Relaxed surfaces of Br3Os (P63/mcm)

Miller indices refer to the conventional cell with roughly a = 6.5 Å, c = 5.9 Å. A slab's termination, or an adsorbate's site, needn't be the most stable one. Unless it was free, the lattice is the bulk crystal's, which may come from another functional.

A (10-10) slab (12 Br and 4 Os atoms), relaxed in r2SCAN with the first 4 atoms held:
16
Lattice="5.8277 0 0 0 6.4941 0 0 0 23.5296" pbc="T T F"
Br 4.371 2.229 10.716
Br 1.457 4.265 10.716
Br 1.457 1.018 12.814
Br 4.371 5.476 12.814
Br 4.371 2.243 7.168
Br 1.457 4.251 7.168
Br 1.457 1.214 8.932
Os 0 3.247 8.943
Os 2.914 3.247 8.943
Br 4.371 5.28 8.932
Os 0 0 14.586
Os 2.914 0 14.586
Br 4.371 2.033 14.598
Br 1.457 4.462 14.598
Br 1.457 1.004 16.361
Br 4.371 5.49 16.361

A (10-10) slab (12 Br and 4 Os atoms), relaxed in r2SCAN with the first 8 atoms held:
16
Lattice="5.8277 0 0 0 6.4941 0 0 0 23.5296" pbc="T T F"
Br 4.371 2.243 5.918
Br 1.457 4.251 5.918
Br 1.457 1.214 7.682
Os 0 3.247 7.693
Os 2.914 3.247 7.693
Br 4.371 5.28 7.682
Br 4.371 2.229 9.466
Br 1.457 4.265 9.466
Br 1.457 1.008 11.798
Br 4.371 5.486 11.798
Os 0 0 13.572
Os 2.914 0 13.572
Br 4.371 2.033 13.573
Br 1.457 4.462 13.573
Br 1.457 1.004 15.348
Br 4.371 5.49 15.348

A (10-10) slab with H added as an adsorbate (24 Br, 1 H and 8 Os atoms), relaxed in r2SCAN with the first 16 atoms held:
33
Lattice="5.8277 6.4941 0 -5.8277 6.4941 0 0 0 23.5296" pbc="T T F"
Br -1.457 2.243 5.918
Br 1.457 4.251 5.918
Br -1.457 8.737 5.918
Br 1.457 10.745 5.918
Os -2.914 3.247 7.693
Os 0 3.247 7.693
Os 2.914 3.247 7.693
Br -1.457 5.28 7.682
Br 4.371 5.28 7.682
Br -4.371 7.709 7.682
Br 1.457 7.709 7.682
Os 0 9.741 7.693
Br -1.457 2.229 9.466
Br 1.457 4.265 9.466
Br -1.457 8.723 9.466
Br 1.457 10.759 9.466
Br -1.36 5.634 11.741
Br 4.281 5.496 11.836
Br -4.384 7.362 11.942
Br 1.463 7.583 11.907
Br -1.468 2.124 13.647
Br 1.444 4.527 13.685
H -2.334 4.864 13.695
Os -2.848 6.349 13.678
Os 2.927 6.548 13.667
Os 5.674 6.482 13.67
Os 0.007 6.573 13.673
Br -1.54 8.536 13.659
Br 1.264 10.944 13.686
Br -4.392 7.382 15.393
Br 1.47 7.609 15.416
Br 4.277 5.525 15.516
Br -1.357 5.681 15.629

A (10-10) slab with H added as an adsorbate (24 Br, 1 H and 8 Os atoms), relaxed in r2SCAN with the first 16 atoms held:
33
Lattice="5.8277 6.4941 0 -5.8277 6.4941 0 0 0 23.5296" pbc="T T F"
Br -1.457 2.243 5.918
Br 1.457 4.251 5.918
Br -1.457 8.737 5.918
Br 1.457 10.745 5.918
Os -2.914 3.247 7.693
Os 0 3.247 7.693
Os 2.914 3.247 7.693
Br -1.457 5.28 7.682
Br 4.371 5.28 7.682
Br -4.371 7.709 7.682
Br 1.457 7.709 7.682
Os 0 9.741 7.693
Br -1.457 2.229 9.466
Br 1.457 4.265 9.466
Br -1.457 8.723 9.466
Br 1.457 10.759 9.466
Br -1.481 5.476 11.745
Br 1.481 7.512 11.745
Br 4.427 5.467 11.943
Br -4.427 7.521 11.943
Br 1.392 4.422 13.425
Br -1.392 8.566 13.425
Os 0 6.494 13.505
Os -2.815 6.514 13.584
Os 2.815 6.474 13.584
Br -1.527 2.001 13.719
Br 1.527 10.987 13.719
Os 0 0 13.763
Br 4.152 5.264 15.32
Br -1.375 5.471 15.341
Br 1.375 7.517 15.341
Br -4.152 7.724 15.32
H 0 0 15.361

A (10-10) slab with CO added as an adsorbate (24 Br, 1 C, 1 O and 8 Os atoms), relaxed in r2SCAN with the first 16 atoms held:
34
Lattice="5.8277 6.4941 0 -5.8277 6.4941 0 0 0 23.5296" pbc="T T F"
Br -1.457 2.243 5.918
Br 1.457 4.251 5.918
Br -1.457 8.737 5.918
Br 1.457 10.745 5.918
Os -2.914 3.247 7.693
Os 0 3.247 7.693
Os 2.914 3.247 7.693
Br -1.457 5.28 7.682
Br 4.371 5.28 7.682
Br -4.371 7.709 7.682
Br 1.457 7.709 7.682
Os 0 9.741 7.693
Br -1.457 2.229 9.466
Br 1.457 4.265 9.466
Br -1.457 8.723 9.466
Br 1.457 10.759 9.466
Br -1.476 5.509 11.795
Br 4.351 5.507 11.779
Br -4.385 7.527 11.906
Br 1.434 7.527 11.907
Br -1.476 2.176 13.592
Br 1.437 4.6 13.635
Os -2.799 6.566 13.625
Os -0.152 6.565 13.625
Os 3.031 6.562 13.613
Os 5.675 6.562 13.613
Br -1.475 8.673 13.617
Br 1.44 11.095 13.635
Br -4.4 7.553 15.311
Br 1.448 7.551 15.316
Br 4.353 5.544 15.465
Br -1.476 5.552 15.48
C -1.831 8.87 17.504
O -0.742 8.951 17.781

A (10-10) slab (24 Br and 8 Os atoms), relaxed in r2SCAN with the first 16 atoms held:
32
Lattice="5.8277 6.4941 0 -5.8277 6.4941 0 0 0 23.5296" pbc="T T F"
Br -1.457 2.243 5.918
Br 1.457 4.251 5.918
Br -1.457 8.737 5.918
Br 1.457 10.745 5.918
Os -2.914 3.247 7.693
Os 0 3.247 7.693
Os 2.914 3.247 7.693
Br -1.457 5.28 7.682
Br 4.371 5.28 7.682
Br -4.371 7.709 7.682
Br 1.457 7.709 7.682
Os 0 9.741 7.693
Br -1.457 2.229 9.466
Br 1.457 4.265 9.466
Br -1.457 8.723 9.466
Br 1.457 10.759 9.466
Br -1.476 5.509 11.795
Br 4.351 5.507 11.779
Br -4.385 7.527 11.906
Br 1.434 7.527 11.907
Br -1.476 2.176 13.592
Br 1.437 4.6 13.635
Os -2.799 6.566 13.625
Os -0.152 6.565 13.625
Os 3.031 6.562 13.613
Os 5.675 6.562 13.613
Br -1.475 8.673 13.617
Br 1.44 11.095 13.635
Br -4.4 7.553 15.311
Br 1.448 7.551 15.316
Br 4.353 5.544 15.465
Br -1.476 5.552 15.48
